Relaxed structures: R-3m RbPrSe2(10-14) on Pn-3m Cu2O(110)

2 cells of RbPrSe2(10-14) on 3 of Cu2O(110), with [1-210] along [001]; the film is strained by −3.1% and −4.3% in the plane and +1.7% along its normal. The learned potential PET-MAD placed the film on the substrate, for up to three pairs of terminations. DFT then relaxed up to 6 Å on each side of the interface, with the rest of the substrate held and the rest of the film rigid, and the same atoms of each slab alone.

The interface (96 Cu, 48 O, 12 Pr, 12 Rb and 24 Se atoms), relaxed in r2SCAN+rVV10:
192
Lattice="4.2398 0 0 0 17.9879 0 0 0 56" pbc="T T F"
Cu 1.817 3.002 7.403
Cu 1.817 8.998 7.403
Cu 1.817 14.994 7.403
O 2.245 0.005 8.085
O 0.049 3.002 8.056
O 2.245 6.001 8.085
O 0.049 8.998 8.056
O 2.245 11.997 8.085
O 0.049 14.994 8.056
Cu 3.363 1.411 8.214
Cu 3.365 4.595 8.218
Cu 3.363 7.407 8.214
Cu 3.365 10.591 8.218
Cu 3.363 13.403 8.214
Cu 3.365 16.587 8.218
Cu 1.143 0.005 9.532
Cu 1.143 6.001 9.532
Cu 1.143 11.997 9.532
Cu 0.923 2.997 9.719
Cu 0.923 8.993 9.719
Cu 0.923 14.989 9.719
O 0.05 0.005 11.032
O 0.05 6.001 11.032
O 0.05 11.997 11.032
Cu 3.24 1.518 11.075
O 2.153 3.004 11.099
Cu 3.244 4.486 11.07
Cu 3.24 7.514 11.075
O 2.153 9 11.099
Cu 3.244 10.482 11.07
Cu 3.24 13.51 11.075
O 2.153 14.996 11.099
Cu 3.244 16.478 11.07
Cu 1.06 0 12.554
Cu 1.06 2.998 12.554
Cu 1.06 5.996 12.554
Cu 1.06 8.994 12.554
Cu 1.06 11.992 12.554
Cu 1.06 14.99 12.554
O 2.12 0 14.053
Cu 3.18 1.499 14.053
O 0 2.998 14.053
Cu 3.18 4.497 14.053
O 2.12 5.996 14.053
Cu 3.18 7.495 14.053
O 0 8.994 14.053
Cu 3.18 10.493 14.053
O 2.12 11.992 14.053
Cu 3.18 13.491 14.053
O 0 14.99 14.053
Cu 3.18 16.489 14.053
Cu 1.06 0 15.552
Cu 1.06 2.998 15.552
Cu 1.06 5.996 15.552
Cu 1.06 8.994 15.552
Cu 1.06 11.992 15.552
Cu 1.06 14.99 15.552
O 0 0 17.051
Cu 3.18 1.499 17.051
O 2.12 2.998 17.051
Cu 3.18 4.497 17.051
O 0 5.996 17.051
Cu 3.18 7.495 17.051
O 2.12 8.994 17.051
Cu 3.18 10.493 17.051
O 0 11.992 17.051
Cu 3.18 13.491 17.051
O 2.12 14.99 17.051
Cu 3.18 16.489 17.051
Cu 1.06 0 18.55
Cu 1.06 2.998 18.55
Cu 1.06 5.996 18.55
Cu 1.06 8.994 18.55
Cu 1.06 11.992 18.55
Cu 1.06 14.99 18.55
O 2.12 0 20.049
Cu 3.18 1.499 20.049
O 0 2.998 20.049
Cu 3.18 4.497 20.049
O 2.12 5.996 20.049
Cu 3.18 7.495 20.049
O 0 8.994 20.049
Cu 3.18 10.493 20.049
O 2.12 11.992 20.049
Cu 3.18 13.491 20.049
O 0 14.99 20.049
Cu 3.18 16.489 20.049
Cu 1.06 0 21.548
Cu 1.06 2.998 21.548
Cu 1.06 5.996 21.548
Cu 1.06 8.994 21.548
Cu 1.06 11.992 21.548
Cu 1.06 14.99 21.548
O 0 0 23.047
Cu 3.18 1.499 23.047
O 2.12 2.998 23.047
Cu 3.18 4.497 23.047
O 0 5.996 23.047
Cu 3.18 7.495 23.047
O 2.12 8.994 23.047
Cu 3.18 10.493 23.047
O 0 11.992 23.047
Cu 3.18 13.491 23.047
O 2.12 14.99 23.047
Cu 3.18 16.489 23.047
Cu 1.06 0 24.546
Cu 1.06 2.998 24.546
Cu 1.06 5.996 24.546
Cu 1.06 8.994 24.546
Cu 1.06 11.992 24.546
Cu 1.06 14.99 24.546
Cu 3.135 1.504 25.825
O 3.979 3.135 25.815
O 2.364 12.048 25.829
Cu 3.274 10.441 25.865
O 2.275 17.867 25.92
Cu 2.914 4.628 25.999
O 4.201 8.859 26.013
Cu 3.434 13.53 25.999
Cu 2.992 7.475 26.136
Cu 3.395 16.42 26.054
O 1.8 6.072 26.247
O 0.292 14.991 26.238
Cu 0.925 3.075 27.203
Cu 1.15 11.92 27.198
Cu 1.188 17.895 27.389
Cu 0.891 8.896 27.619
Cu 1.284 14.96 27.822
Cu 0.807 6.166 27.854
O 2.262 3.003 28.432
O 4.07 11.817 28.457
Cu 3.294 1.515 28.567
Cu 2.884 10.42 28.621
Cu 3.119 13.359 28.735
Cu 3.235 4.549 28.751
O 0.02 17.979 28.793
Cu 3.19 16.462 28.875
Cu 2.916 7.556 29.051
O 1.85 9.039 29.159
O 3.987 6.082 29.417
O 2.34 14.903 29.387
Cu 0.988 12.194 29.879
Cu 1.353 3.288 30.018
Cu 1.019 17.293 30.195
Pr 3.377 14.601 31.654
Pr 3.404 5.733 31.787
Rb 3.391 9.997 31.794
Se 1.316 12.596 32.057
Rb 3.352 1.187 32.205
Se 1.195 3.65 32.192
Se 1.273 7.633 32.313
Se 1.308 16.623 32.301
Se 3.375 14.519 34.81
Se 3.377 5.506 34.965
Pr 1.256 7.498 35.248
Rb 1.253 12.017 35.343
Pr 1.254 16.463 35.328
Rb 1.256 3.073 35.432
Se 3.375 0.523 35.544
Se 3.375 9.551 35.54
Se 1.256 7.374 38.291
Se 1.256 16.368 38.291
Pr 3.373 0.415 38.525
Rb 3.374 4.914 38.525
Pr 3.373 9.409 38.525
Rb 3.374 13.908 38.525
Se 1.251 2.452 38.76
Se 1.251 11.446 38.76
Se 3.376 0.332 41.54
Se 3.376 9.326 41.54
Pr 1.253 2.366 41.774
Rb 1.254 6.866 41.774
Pr 1.253 11.36 41.774
Rb 1.254 15.86 41.774
Se 3.371 4.404 42.009
Se 3.371 13.398 42.009
Se 1.255 2.351 44.826
Se 1.255 11.345 44.826
Pr 3.372 4.356 45.06
Rb 3.374 8.906 45.08
Pr 3.372 13.35 45.06
Rb 3.374 17.9 45.08
Se 1.25 6.424 45.202
Se 1.25 15.418 45.202
Se 3.374 4.442 48.068
Pr 1.252 6.513 48.126
Se 3.374 13.436 48.068
Pr 1.252 15.507 48.126
Rb 1.256 1.95 48.535
Rb 1.256 10.944 48.535
Se 3.371 8.414 48.561
Se 3.371 17.408 48.561

The strained slab of R-3m RbPrSe2(10-14) alone (12 Pr, 12 Rb and 24 Se atoms), relaxed in r2SCAN+rVV10:
48
Lattice="4.2398 0 0 0 17.9879 0 0 0 30.24" pbc="T T F"
Rb 3.362 0.983 6.717
Se 1.242 3.525 6.745
Rb 3.362 9.976 6.705
Se 1.242 12.518 6.745
Pr 3.362 5.414 7.24
Se 1.242 7.482 7.241
Pr 3.362 14.407 7.24
Se 1.242 16.474 7.242
Se 3.361 5.483 10.12
Se 3.361 14.476 10.12
Rb 1.241 2.988 10.227
Pr 1.241 7.553 10.246
Rb 1.241 11.981 10.226
Pr 1.241 16.546 10.246
Se 3.361 0.549 10.474
Se 3.361 9.544 10.474
Se 1.243 7.458 13.271
Se 1.243 16.452 13.271
Pr 3.36 0.498 13.505
Rb 3.361 4.998 13.506
Pr 3.36 9.492 13.505
Rb 3.361 13.992 13.506
Se 1.238 2.536 13.741
Se 1.238 11.53 13.741
Se 3.363 0.416 16.52
Se 3.363 9.409 16.52
Pr 1.24 2.45 16.755
Rb 1.241 6.949 16.755
Pr 1.24 11.444 16.755
Rb 1.241 15.943 16.755
Se 3.358 4.488 16.99
Se 3.358 13.482 16.99
Se 1.241 2.434 19.807
Se 1.241 11.428 19.807
Pr 3.359 4.44 20.04
Pr 3.359 13.434 20.04
Rb 3.361 8.989 20.06
Rb 3.361 17.983 20.06
Se 1.236 6.507 20.183
Se 1.236 15.501 20.183
Se 3.361 4.526 23.049
Se 3.361 13.52 23.049
Pr 1.238 6.597 23.106
Pr 1.238 15.591 23.106
Rb 1.243 2.033 23.515
Se 3.358 8.498 23.542
Rb 1.243 11.027 23.515
Se 3.358 17.491 23.542
